Relaxed crystal structures

Mn5Rh2 (C2/m), relaxed in r2SCAN:
{"group": "C2/m", "cell": {"a": 8.493, "b": 3.797, "c": 6.179, "beta": 99.94}, "sites": [["Mn", "2a", 0, 0, 0], ["Mn", "4i", 0.1474, 0, 0.4345], ["Mn", "4i", 0.428, 0, 0.2712], ["Rh", "4i", 0.2845, 0, 0.8503]]}

Tc5Co2 (R-3m), relaxed in r2SCAN:
{"group": "R-3m", "cell": {"a": 4.239, "c": 18.404}, "sites": [["Tc", "3a", 0, 0, 0], ["Tc", "6c", 0, 0, 0.1388], ["Tc", "6c", 0, 0, 0.4292], ["Co", "6c", 0, 0, 0.2877]]}

Mn5Ir2 (C2/m), relaxed in r2SCAN:
{"group": "C2/m", "cell": {"a": 8.461, "b": 3.821, "c": 6.14, "beta": 99.79}, "sites": [["Mn", "2a", 0, 0, 0], ["Mn", "4i", 0.1485, 0, 0.4333], ["Mn", "4i", 0.4297, 0, 0.2715], ["Ir", "4i", 0.283, 0, 0.8519]]}

Re5Co2 (R-3m), relaxed in r2SCAN:
{"group": "R-3m", "cell": {"a": 4.27, "c": 18.476}, "sites": [["Re", "3a", 0, 0, 0], ["Re", "6c", 0, 0, 0.1397], ["Re", "6c", 0, 0, 0.4281], ["Co", "6c", 0, 0, 0.2878]]}

Mn2Rh (I4/mmm), relaxed in r2SCAN:
{"group": "I4/mmm", "cell": {"a": 3.13, "c": 8.63}, "sites": [["Rh", "2a", 0, 0, 0], ["Mn", "4e", 0, 0, 0.3316]]}
